Relaxed surfaces of W2CoB2 (Immm)

Miller indices refer to the conventional cell with roughly a = 3.2 Å, b = 4.5 Å, c = 7.0 Å. A slab's termination, or an adsorbate's site, needn't be the most stable one. Unless it was free, the lattice is the bulk crystal's, which may come from another functional.

A (112) slab (12 B, 6 Co and 12 W atoms), relaxed in r2SCAN:
30
Lattice="4.4884 0 0 -1.1788 5.408 0 0 0 26.0696" pbc="T T F"
B -0.56 4.501 7.43
B 0.535 3.159 7.689
Co 0.615 1.105 7.827
W 2.839 2.528 7.775
W 1.717 5.088 8.042
B 1.784 1.118 9.475
W -0.583 4.553 9.722
Co 1.63 3.126 9.85
W 3.945 1.753 10.097
B 1.571 5.153 10.317
B 2.878 3.23 11.532
W 1.705 1.244 11.792
Co 2.789 5.242 11.977
W 0.567 3.829 12.201
B 3.855 1.854 12.43
B -0.462 5.324 13.64
W 2.825 3.349 13.869
Co 0.603 1.935 14.092
W 2.866 0.525 14.278
B 0.514 3.947 14.538
B 1.821 2.025 15.753
W 0.626 0.016 15.973
Co 1.762 4.051 16.22
W -0.513 2.625 16.347
B 2.787 0.651 16.595
W 1.676 2.089 18.027
Co 3.956 0.665 18.243
W 0.553 4.649 18.295
B 2.857 4.018 18.381
B -0.536 2.677 18.64

A (121) slab (12 B, 6 Co and 12 W atoms), relaxed in r2SCAN:
30
Lattice="4.4884 0 0 -0.0414 6.3402 0 0 0 24.3834" pbc="T T F"
B 2.757 2.892 7.598
W 2.803 5.169 7.561
Co 3.921 1.187 7.794
B 0.612 5.806 7.837
W 0.524 3.55 8.148
W 1.711 1.181 9.017
B 1.548 5.195 9.397
Co 2.809 3.547 9.576
B 4.038 1.891 9.671
W 3.9 5.902 9.879
W 0.594 3.549 10.924
B 0.523 1.238 11.106
Co 1.695 5.927 11.299
B 2.928 4.271 11.472
W 2.836 1.933 11.642
W 3.969 5.916 12.742
B 3.877 3.579 12.911
Co 0.621 1.922 13.084
B 1.834 0.271 13.277
W 1.723 4.3 13.459
W 2.905 1.947 14.504
B 2.767 5.959 14.712
Co 3.995 4.303 14.807
B 0.768 2.655 14.986
W 0.647 0.328 15.367
W 1.793 4.3 16.235
B 1.704 2.043 16.546
Co 2.926 0.322 16.59
W 4.002 2.681 16.822
B 4.048 4.957 16.786

A (013) slab (12 B, 6 Co and 12 W atoms), relaxed in r2SCAN:
30
Lattice="3.1665 0 0 1.5833 7.6719 0 0 0 26.4208" pbc="T T F"
B 1.583 4.934 7.61
W 3.167 0.953 7.878
Co 3.167 3.713 7.932
W 3.167 6.361 8.199
B 1.583 2.457 8.524
B 1.583 0.812 9.467
W 1.583 4.573 9.874
Co 1.583 7.273 10.073
W 3.167 2.3 10.282
B 3.167 6.098 10.665
B 3.167 4.439 11.562
W 1.583 0.592 11.94
Co 1.583 3.247 12.162
W 1.583 5.918 12.391
B 3.167 2.077 12.786
B 3.167 0.404 13.635
W 3.167 4.235 14.03
Co 3.167 6.906 14.259
W 1.583 1.889 14.481
B 1.583 5.713 14.859
B 1.583 4.055 15.755
W 3.167 0.181 16.139
Co 3.167 2.879 16.347
W 3.167 5.58 16.547
B 1.583 1.669 16.954
B 1.583 0.024 17.896
W 1.583 3.792 18.221
W 3.167 1.527 18.543
Co 1.583 6.439 18.489
B 3.167 5.219 18.811

A (010) slab (24 B, 12 Co and 24 W atoms), relaxed in r2SCAN with the first 22 atoms held:
60
Lattice="6.3331 0 0 0 7.0674 0 0 0 28.3592" pbc="T T F"
B 0 0 11.91
B 3.167 0 11.91
B 1.583 3.534 12.301
B 4.75 3.534 12.301
Co 1.583 0 13.24
Co 4.75 0 13.24
W 0 2.112 13.24
W 3.167 2.112 13.24
W 0 4.955 13.24
W 3.167 4.955 13.24
B 1.583 3.534 14.18
B 4.75 3.534 14.18
B 0 0 14.571
B 3.167 0 14.571
W 1.583 1.422 15.51
W 4.75 1.422 15.51
Co 0 3.534 15.51
Co 3.167 3.534 15.51
W 1.583 5.646 15.51
W 4.75 5.646 15.51
B 0 0 16.449
B 3.167 0 16.449
B 0 0 7.967
B 1.589 3.534 7.984
B 4.744 3.534 7.984
Co 1.736 0 8.692
Co 4.597 0 8.692
W 3.167 2.134 8.74
W 0 2.151 8.677
W 0 4.917 8.677
W 3.167 4.934 8.74
B 1.583 3.534 9.736
B 4.75 3.534 9.736
B 0 0 9.918
B 3.167 0 10.096
W 1.574 1.422 10.957
W 4.759 1.422 10.957
Co 0 3.534 10.981
Co 3.167 3.534 10.992
W 1.574 5.645 10.957
W 4.759 5.645 10.957
B 1.595 3.534 16.859
B 4.738 3.534 16.859
Co 1.616 0 17.774
Co 4.717 0 17.774
W 0 2.107 17.795
W 3.167 2.087 17.815
W 0 4.96 17.795
W 3.167 4.98 17.815
B 1.599 3.534 18.791
B 4.734 3.534 18.791
B 0 0 18.994
B 3.167 0 19.24
W 1.507 1.423 19.971
W 4.826 1.423 19.971
Co 0 3.534 19.993
W 1.507 5.644 19.971
W 4.826 5.644 19.971
Co 3.167 3.534 20.054
B 0 0 20.794

A (125) slab (20 B, 10 Co and 20 W atoms), relaxed in r2SCAN:
50
Lattice="6.3403 0 0 3.1191 7.1406 0 0 0 25.0314" pbc="T T F"
B 4.117 4.639 7.528
W 5.122 0.483 7.615
B 2.82 0.798 7.626
Co 3.674 2.697 7.558
W 8.336 4.896 7.667
B 6.528 6.352 8.088
Co 5.889 4.389 8.453
W 1.293 2.283 8.567
W 4.338 6.614 8.57
B 5.291 2.458 8.705
B 5.919 1 9.624
W 3.581 4.041 9.727
W 3.589 1.197 9.777
B 7.567 4.28 9.805
Co 8.28 6.2 9.76
B 1.925 2.767 10.723
Co 1.216 0.819 10.817
W 5.95 2.971 10.835
W 5.936 5.82 10.78
B 3.61 6.044 10.902
B 4.304 4.544 11.861
W 5.195 0.477 11.966
Co 3.587 2.608 11.974
W 8.325 4.749 11.985
B 2.874 0.66 12.061
W 1.222 2.236 13.046
B 6.673 6.325 12.971
Co 5.96 4.377 13.058
W 4.352 6.509 13.066
B 5.244 2.441 13.17
B 5.937 0.942 14.129
W 3.597 4.014 14.196
Co 8.331 6.166 14.214
W 3.612 1.166 14.252
B 7.623 4.219 14.308
B 1.98 2.706 15.227
Co 1.267 0.785 15.271
W 5.967 2.944 15.304
W 5.959 5.789 15.255
B 3.629 5.986 15.407
B 4.256 4.528 16.326
W 5.209 0.372 16.462
W 8.254 4.703 16.464
Co 3.658 2.597 16.579
B 3.019 0.634 16.944
W 1.211 2.089 17.365
B 6.728 6.188 17.405
W 4.426 6.502 17.416
B 5.431 2.347 17.504
Co 5.874 4.288 17.474

A (110) slab (24 B, 12 Co and 24 W atoms), relaxed in r2SCAN:
60
Lattice="5.535 0 0 0 7.0674 0 0 0 30.323" pbc="T T F"
Co 1.771 3.534 7.486
B 5.366 3.534 7.995
B 2.482 0 8.051
W 0.952 1.46 8.718
W 3.724 2.105 8.711
W 3.724 4.962 8.711
W 0.952 5.607 8.718
B 4.826 0 9.259
B 2.039 3.534 9.434
Co 2.853 0 10.003
Co 0.029 3.534 10.068
B 0.829 0 10.497
B 3.562 3.534 10.479
W 4.668 1.413 11.243
W 4.668 5.654 11.243
W 1.9 2.104 11.258
W 1.9 4.964 11.258
B 2.998 0 12.04
B 0.252 3.534 12.063
Co 3.774 3.534 12.54
Co 0.991 0 12.565
B 4.54 0 13.099
B 1.786 3.534 13.107
W 2.872 1.42 13.864
W 0.101 2.11 13.862
W 0.101 4.957 13.862
W 2.872 5.647 13.864
B 1.192 0 14.626
B 3.956 3.534 14.616
Co 4.73 0 15.16
Co 1.962 3.534 15.163
B 2.735 0 15.707
B 5.499 3.534 15.697
W 1.056 1.424 16.461
W 3.82 2.113 16.459
W 3.82 4.954 16.459
W 1.056 5.644 16.461
B 4.905 0 17.216
B 2.152 3.534 17.224
Co 2.917 0 17.783
Co 0.166 3.534 17.758
B 0.905 0 18.26
B 3.693 3.534 18.283
W 4.792 1.43 19.065
W 2.024 2.121 19.08
W 2.024 4.947 19.08
W 4.792 5.637 19.065
B 3.13 0 19.844
B 0.328 3.534 19.825
Co 1.128 0 20.255
Co 3.839 3.534 20.32
B 4.653 0 20.889
B 1.865 3.534 21.064
W 2.968 1.429 21.612
W 0.205 2.073 21.605
W 0.205 4.994 21.605
W 2.968 5.639 21.612
B 1.325 0 22.328
B 4.209 3.534 22.272
Co 4.921 0 22.837

A (011) slab (16 B, 8 Co and 16 W atoms), relaxed in r2SCAN:
40
Lattice="4.4884 0 0 2.2545 5.926 0 0 0 30.0184" pbc="T T F"
Co 1.662 0.64 7.527
B 4.882 1.827 8.514
B 3.73 4.793 8.505
W 2.712 2.684 8.571
W 6.083 5.711 8.558
W 4.989 3.569 9.993
W 1.604 0.599 10.099
B 3.928 1.478 10.054
B 2.8 4.449 10.072
Co 2.708 2.719 11.19
Co 6.069 5.672 11.19
B 2.595 0.981 12.317
W 4.927 1.857 12.328
B 5.97 3.942 12.3
W 3.808 4.818 12.329
B 1.64 0.619 13.898
W 2.682 2.704 13.873
B 5.021 3.584 13.884
W 6.055 5.666 13.866
Co 4.9 1.854 15.008
Co 3.788 4.805 15.01
B 0.304 0.114 16.12
B 3.667 3.075 16.134
W 1.517 3.955 16.146
W 2.633 0.993 16.152
W 4.88 1.841 17.69
B 2.718 2.717 17.718
W 3.761 4.802 17.69
B 6.093 5.678 17.701
Co 2.619 0.987 18.829
Co 5.98 3.94 18.828
W 0.341 0.134 19.919
B 1.4 2.21 19.947
W 3.699 3.09 20.025
B 4.759 5.181 19.964
W 5.976 3.975 21.447
W 2.605 0.948 21.461
B 4.958 1.866 21.513
B 3.806 4.832 21.504
Co 0.283 0.094 22.492

A (123) slab (16 B, 8 Co and 16 W atoms), relaxed in r2SCAN:
40
Lattice="4.4884 0 0 -0.0619 7.7919 0 0 0 26.059" pbc="T T F"
W 0.581 7.755 7.632
B 2.658 0.719 7.899
Co 2.858 6.477 7.973
B 2.825 4.432 8.121
W 0.629 5.201 8.562
W 1.758 2.58 8.86
B 3.926 3.302 8.914
Co 3.981 1.281 9.346
B 4.003 6.965 9.57
W 1.692 7.717 9.996
W 2.825 5.12 10.306
B 0.5 5.856 10.749
Co 0.556 3.785 10.816
B 0.71 1.764 10.973
W 2.85 2.538 11.397
W 3.943 7.723 11.73
B 1.654 0.694 12.186
Co 1.72 6.409 12.319
B 1.805 4.356 12.408
W 3.981 5.101 12.879
W 0.631 2.514 13.18
Co 2.892 1.206 13.74
B 2.807 3.259 13.651
B 2.958 6.921 13.873
W 0.607 7.684 14.329
W 1.762 5.077 14.662
B 3.902 5.851 15.086
Co 4.056 3.83 15.243
B 4.113 1.759 15.31
W 1.787 2.495 15.753
W 2.859 7.69 16.063
B 0.61 0.65 16.489
Co 0.632 6.334 16.713
B 0.686 4.313 17.145
W 2.855 5.035 17.199
W 3.983 2.414 17.497
B 1.787 3.183 17.938
Co 1.754 1.139 18.086
B 1.954 6.897 18.16
W 3.969 7.652 18.427

A (011) slab (8 B, 4 Co and 8 W atoms), relaxed in r2SCAN with the first 7 atoms held:
20
Lattice="3.1665 0 0 1.5833 4.1999 0 0 0 28.8989" pbc="T T F"
W 1.583 1.07 12.331
B 3.167 2.774 12.309
B 3.167 1.758 13.89
W 1.583 3.462 13.868
Co 1.583 1.039 15.009
B 3.167 0.32 16.129
W 3.167 2.816 16.151
Co 3.167 1.713 7.463
B 1.583 0.985 8.473
W 1.583 3.454 8.541
B 3.167 4.195 10.049
W 3.167 1.731 10.072
Co 1.583 3.493 11.191
W 1.583 1.018 17.679
B 1.583 3.518 17.712
Co 3.167 2.813 18.83
B 1.583 2.088 19.904
W 3.167 0.365 20.001
W 3.167 2.708 21.404
B 1.583 1.124 21.454

A (114) slab (16 B, 8 Co and 16 W atoms), relaxed in r2SCAN:
40
Lattice="5.535 0 0 -0.8556 6.2823 0 0 0 25.8562" pbc="T T F"
B 4.782 2.708 7.604
W 4.663 4.991 7.568
Co 2.797 3.259 7.911
B 0.733 3.533 7.974
W 0.899 1.344 8.373
W 3.732 1.04 8.83
B 3.041 4.966 9.018
Co 1.091 5.324 9.074
B 4.561 5.818 9.626
W 4.694 3.504 9.798
W 1.898 3.129 10.281
B 2.039 0.757 10.404
Co 0.071 1.219 10.741
B 3.588 1.671 11.024
W 2.861 5.639 11.178
W 0.116 5.253 11.747
B 0.241 2.924 11.913
Co 3.766 3.381 12.196
B 1.78 3.822 12.518
W 1.928 1.502 12.643
W 4.663 1.125 13.213
B 3.955 5.087 13.338
Co 1.97 5.528 13.66
B -0.04 5.985 13.943
W 0.085 3.656 14.11
W 2.874 3.27 14.678
B 3.003 0.955 14.832
Co 0.985 1.408 15.116
B 4.553 1.87 15.452
W 3.838 5.78 15.575
W 1.042 5.405 16.058
B 1.175 3.091 16.231
Co 4.645 3.585 16.782
B 2.694 3.943 16.838
W 2.86 1.587 17.026
W 0.157 1.283 17.483
B -0.533 5.376 17.882
Co 2.939 5.65 17.945
W 1.073 3.918 18.288
B 0.954 6.201 18.252

A (111) slab (36 B, 18 Co and 36 W atoms), relaxed in r2SCAN:
90
Lattice="5.535 0 0 1.9119 15.0589 0 0 0 25.7099" pbc="T T F"
Co 3.764 12.362 7.466
B 3.392 4.964 7.983
B 1.784 12.464 7.954
B 4.768 1.08 8.114
W 4.631 7.092 8.098
B 2.941 8.599 8.099
W 2.819 14.618 8.094
W 1.908 6.55 8.23
W 5.652 14.05 8.219
Co 2.777 1.361 8.628
B 0.765 1.768 8.583
Co 6.494 8.917 8.646
B 4.473 9.253 8.618
W 1.912 3.778 9.096
W 5.64 11.305 9.067
B 5.791 5.325 9.198
W 4.644 3.155 9.303
W 2.817 10.684 9.273
B 3.961 12.904 9.345
Co 3.829 5.548 9.84
Co 1.963 13.099 9.902
W 4.69 0.455 10.336
B 1.784 5.74 10.334
W 2.873 7.977 10.334
B 5.497 13.263 10.331
B 3.002 2.066 10.511
B 6.735 9.58 10.533
W 5.614 7.342 10.555
W 3.806 14.891 10.559
Co 1.009 2.213 10.997
Co 4.743 9.748 10.966
B 4.551 2.459 11.488
W 5.63 4.672 11.512
B 2.751 9.974 11.495
W 3.823 12.189 11.526
W 2.852 4.026 11.732
W 6.581 11.541 11.736
B 3.958 6.259 11.76
B 2.167 13.797 11.789
Co 1.958 6.462 12.254
Co 5.69 13.986 12.251
W 2.88 1.356 12.73
W 6.594 8.882 12.736
B 5.513 6.649 12.797
B 3.707 14.169 12.8
B 1.173 2.948 12.91
B 4.902 10.468 12.913
W 5.623 0.702 12.98
W 3.821 8.235 12.974
Co 4.725 3.132 13.459
Co 2.922 10.655 13.456
B 2.713 3.321 13.921
W 3.834 5.576 13.973
B 6.457 10.858 13.95
W 2.028 13.091 13.978
W 1.057 4.929 14.184
B 2.129 7.143 14.215
W 4.785 12.445 14.198
B 5.864 14.658 14.222
Co 5.672 7.369 14.744
Co 3.871 14.904 14.713
W 1.074 2.226 15.151
B 3.68 7.537 15.177
W 4.801 9.775 15.155
B 7.413 15.051 15.199
W 3.814 1.603 15.374
B 4.918 3.854 15.379
W 2.007 9.141 15.376
B 3.096 11.377 15.376
Co 2.917 4.018 15.808
Co 6.586 11.569 15.87
B 0.919 4.214 16.365
W 2.063 6.433 16.437
W 5.771 13.962 16.407
B 4.624 11.793 16.512
W 4.775 5.812 16.643
W 2.968 13.34 16.614
B 2.203 0.29 17.127
Co 0.191 0.697 17.082
B 5.942 7.864 17.092
Co 3.921 8.2 17.064
W 4.763 3.067 17.491
W 2.972 10.567 17.48
B 3.735 0.978 17.596
W 2.061 2.499 17.616
B 1.94 8.518 17.611
W 5.784 10.025 17.612
B 7.023 12.154 17.727
B 3.096 4.653 17.756
Co 1.116 4.756 18.244

A (015) slab (32 B, 16 Co and 32 W atoms), relaxed in r2SCAN:
80
Lattice="3.1665 0 0 0 23.7735 0 0 0 25.5525" pbc="T T F"
W 0 0.462 7.459
W 1.583 22.108 7.529
B 1.583 4.53 7.894
B 0 16.413 7.914
Co 0 3.271 8.014
Co 1.583 15.178 8.1
B 1.583 1.896 8.356
B 0 13.906 8.6
W 0 5.84 8.724
W 0 20.102 8.708
W 1.583 8.127 8.811
W 1.583 17.725 8.751
B 1.583 0.142 9.057
B 0 12.112 9.146
Co 1.583 10.809 9.391
Co 0 22.655 9.454
B 0 9.506 9.7
B 1.583 21.399 9.802
W 1.583 13.37 10.044
W 0 1.487 10.074
W 1.583 3.784 10.057
W 0 15.735 10.104
B 0 7.72 10.347
B 1.583 19.608 10.336
Co 1.583 6.408 10.729
Co 0 18.331 10.756
B 0 5.154 11.11
B 1.583 17.071 11.153
W 1.583 9.032 11.426
W 0 11.37 11.394
W 0 20.901 11.44
W 1.583 23.288 11.433
B 0 3.367 11.709
B 1.583 15.262 11.722
Co 1.583 2.099 12.092
Co 0 13.991 12.126
B 0 0.837 12.497
B 1.583 12.706 12.476
W 0 7.064 12.739
W 1.583 4.68 12.784
W 0 16.577 12.814
W 1.583 18.961 12.768
B 1.583 10.935 13.076
B 0 22.804 13.056
Co 0 9.65 13.427
Co 1.583 21.542 13.46
B 1.583 8.379 13.83
B 0 20.274 13.844
W 1.583 0.353 14.12
W 0 2.74 14.112
W 1.583 14.609 14.126
W 0 12.271 14.158
B 1.583 6.57 14.399
B 0 18.487 14.443
Co 0 5.31 14.797
Co 1.583 17.233 14.824
B 1.583 4.033 15.217
B 0 15.921 15.206
W 0 7.906 15.448
W 1.583 10.271 15.509
W 1.583 19.857 15.496
W 0 22.154 15.478
B 1.583 2.242 15.75
B 0 14.135 15.853
Co 0 0.986 16.098
Co 1.583 12.831 16.161
B 0 11.529 16.406
B 1.583 23.499 16.496
W 1.583 15.514 16.741
W 0 3.539 16.844
W 1.583 5.916 16.801
W 0 17.801 16.829
B 0 9.735 16.953
B 1.583 21.745 17.197
Co 1.583 8.463 17.453
Co 0 20.37 17.539
B 0 7.228 17.639
B 1.583 19.111 17.658
W 1.583 1.532 18.024
W 0 23.179 18.093

A (012) slab (32 B, 16 Co and 32 W atoms), relaxed in r2SCAN:
80
Lattice="6.3331 0 0 0 11.5058 0 0 0 25.894" pbc="T T F"
Co 0 0.41 7.556
W 3.167 9.24 7.77
W 0 9.262 7.777
B 3.167 5.519 8.161
B 0 5.558 8.162
B 1.58 10.844 8.221
B 4.753 10.844 8.221
W 1.603 7.062 8.478
W 4.731 7.062 8.478
Co 1.554 4.381 8.7
Co 4.779 4.381 8.7
W 1.559 1.64 9.064
W 4.774 1.64 9.064
B 1.584 9.369 9.372
B 4.749 9.369 9.372
B 3.167 3.241 9.474
B 0 3.266 9.561
W 3.167 11.009 9.873
W 0 10.955 9.964
Co 0 8.285 10.153
Co 3.167 8.301 10.171
W 3.167 5.59 10.442
W 0 5.603 10.452
B 0 1.813 10.695
B 3.167 1.793 10.719
B 1.586 7.234 10.955
B 4.747 7.234 10.955
W 1.593 3.433 11.261
W 4.74 3.433 11.261
Co 1.58 0.764 11.557
Co 4.753 0.764 11.557
W 1.58 9.593 11.828
W 4.753 9.593 11.828
B 1.584 5.769 12.138
B 4.749 5.769 12.138
B 0 11.213 12.384
B 3.167 11.23 12.358
W 0 7.38 12.686
W 3.167 7.369 12.685
Co 0 4.712 12.936
Co 3.167 4.729 12.958
W 0 2.071 13.209
W 3.167 2.06 13.208
B 0 9.717 13.536
B 3.167 9.734 13.51
B 1.582 3.672 13.756
B 4.751 3.672 13.756
W 1.586 11.354 14.066
W 4.747 11.354 14.066
Co 1.587 8.677 14.337
Co 4.747 8.677 14.337
W 1.573 6.008 14.633
W 4.76 6.008 14.633
B 1.58 2.207 14.939
B 4.753 2.207 14.939
B 0 7.648 15.175
B 3.167 7.628 15.199
W 3.167 3.838 15.442
W 0 3.851 15.452
Co 0 1.14 15.723
Co 3.167 1.156 15.741
W 3.167 9.991 15.93
W 0 9.937 16.021
B 3.167 6.175 16.333
B 0 6.2 16.42
B 1.582 0.072 16.522
B 4.751 0.072 16.522
W 1.608 7.801 16.83
W 4.726 7.801 16.83
Co 1.613 5.06 17.194
Co 4.72 5.06 17.194
W 1.564 2.379 17.416
W 4.769 2.379 17.416
B 0 3.921 17.733
B 3.167 3.883 17.732
B 1.587 10.103 17.673
B 4.746 10.103 17.673
W 0 0.2 18.124
W 3.167 0.179 18.117
Co 3.167 9.031 18.338

A (103) slab (24 B, 12 Co and 24 W atoms), relaxed in r2SCAN:
60
Lattice="6.3403 0 0 -3.0898 8.4777 0 0 0 26.0806" pbc="T T F"
Co 0.51 7.109 7.599
B 1.064 5.291 8.22
W -1.805 8.005 8.231
B 2.156 8.073 8.205
W 2.83 3.759 8.285
B 5.842 1.159 8.39
B 0.472 3.716 8.388
W -1.159 5.288 8.642
W 3.582 1.079 8.657
Co 2.73 6.256 9.01
Co 1.156 1.983 9.118
W 5.195 2.876 9.899
W 0.486 7.102 10.008
B 1.912 0.296 10.225
B 3.525 4.567 10.227
B -1.895 6.962 10.196
B 2.844 2.74 10.254
W 1.24 4.412 10.449
W 5.945 0.13 10.452
Co -1.147 5.304 11.14
Co 3.584 1.056 11.155
W 1.231 1.956 11.899
W 2.844 6.205 11.877
B 5.259 1.852 12.067
B -0.418 3.592 12.066
B 0.522 6.084 12.119
B 1.197 7.838 12.121
W 3.611 3.478 12.291
W -1.119 7.722 12.293
Co 5.954 0.148 13.042
Co 1.25 4.382 13.038
W 3.593 1.053 13.79
W -1.107 5.287 13.787
B 1.282 0.938 14.015
B 1.946 2.679 14.013
B 2.917 5.17 13.959
B 3.593 6.924 13.961
W -0.366 2.575 14.181
W 1.271 6.804 14.203
Co 3.621 3.475 14.926
Co -1.079 7.704 14.941
W 5.965 0.118 15.631
W 1.26 4.4 15.628
B 4.36 1.79 15.827
B -1.048 4.234 15.856
B -0.331 6.046 15.884
B 0.59 8.441 15.853
W 3.628 5.906 16.073
W 2.01 1.655 16.181
Co -0.291 2.548 16.963
Co 1.384 6.753 17.071
W 3.622 3.452 17.424
W -1.067 7.72 17.439
B 0.392 0.815 17.693
B 1.362 3.372 17.69
W 4.375 0.772 17.796
B 1.958 4.935 17.875
W -0.42 5.003 17.85
B 3.051 7.717 17.861
Co 3.604 5.9 18.482

A (111) slab (18 B, 9 Co and 18 W atoms), relaxed in r2SCAN with the first 15 atoms held:
45
Lattice="5.535 0 0 -1.8116 7.5295 0 0 0 25.2195" pbc="T T F"
W 4.679 0.457 11.027
B 1.777 5.742 11.041
B 3.003 2.054 11.251
W 0.1 7.339 11.265
Co 1.006 2.24 11.755
W 0.1 4.67 12.246
B 4.544 2.425 12.26
W 2.868 4.022 12.484
B 3.959 6.267 12.47
Co 1.962 6.452 12.974
W 2.868 1.353 13.464
B -0.035 6.638 13.478
W 0.1 0.705 13.702
B 1.192 2.95 13.688
Co 4.73 3.135 14.193
B 2.435 0.742 7.494
W 3.685 2.868 7.6
B 2.005 4.39 7.621
W 0.959 2.335 7.741
Co 0.022 4.703 8.147
B 3.534 5.024 8.173
W -0.847 7.087 8.62
B 4.839 1.101 8.702
W 1.893 6.458 8.839
Co 2.876 1.325 9.348
B 0.835 1.522 9.843
W 1.918 3.762 9.84
W 4.656 3.135 10.049
B 0.238 5.377 10.036
Co 3.775 5.529 10.526
B 2.745 3.318 14.693
W 3.841 5.536 14.675
W 1.048 4.917 14.889
B 2.146 7.17 14.898
Co 0.141 7.34 15.338
B 5.491 0.003 15.883
W 1.115 2.227 15.941
W 3.82 1.61 16.148
Co 2.956 4.011 16.6
B -0.562 3.608 16.655
W 1.99 6.392 17.008
B 0.971 4.307 17.119
W -0.707 5.814 17.139
B 2.139 0.451 17.274
Co 0.166 0.545 17.761

A (101) slab (20 B, 10 Co and 20 W atoms), relaxed in r2SCAN:
50
Lattice="4.4884 0 0 -0.1032 7.8329 0 0 0 29.1887" pbc="T T F"
B 1.48 5.154 7.549
B 0.645 6.627 7.549
W 2.759 6.818 8.307
W 0.571 3.011 8.397
Co 0.6 0.391 8.673
Co 2.717 4.199 8.754
W 2.76 1.605 9.416
W 0.413 5.51 9.481
B 0.432 1.785 10.247
B 1.675 7.345 10.22
B 3.944 3.408 10.275
B 2.616 5.704 10.257
W 1.655 3.591 11.133
W 3.844 7.528 11.113
Co 1.669 0.978 11.679
Co 3.854 4.891 11.731
W 3.9 2.283 12.284
W 1.605 6.21 12.282
B 2.906 0.171 13.139
B 3.758 6.379 13.145
B 1.56 2.455 13.151
B 0.617 4.072 13.157
W 0.576 0.338 14.009
W 2.769 4.251 14.027
Co 2.792 1.637 14.594
Co 0.497 5.553 14.594
W 0.52 2.936 15.18
W 2.713 6.855 15.162
B 4.025 0.819 16.038
B 2.679 3.103 16.049
B 1.723 4.728 16.043
B 0.377 7.035 16.032
W 1.685 0.991 16.905
W 3.877 4.897 16.907
Co 3.916 2.296 17.509
Co 1.627 6.216 17.458
W 1.638 3.579 18.076
W 3.827 7.516 18.056
B 0.665 1.489 18.942
B 2.865 5.403 18.932
B 1.538 7.698 18.914
B 3.807 3.761 18.969
W 0.58 5.597 19.707
W 2.825 1.669 19.773
Co 2.765 6.908 20.435
Co 0.497 2.883 20.516
W 0.526 0.263 20.791
W 2.723 4.289 20.882
B 0.349 4.479 21.64
B 4.002 5.952 21.64
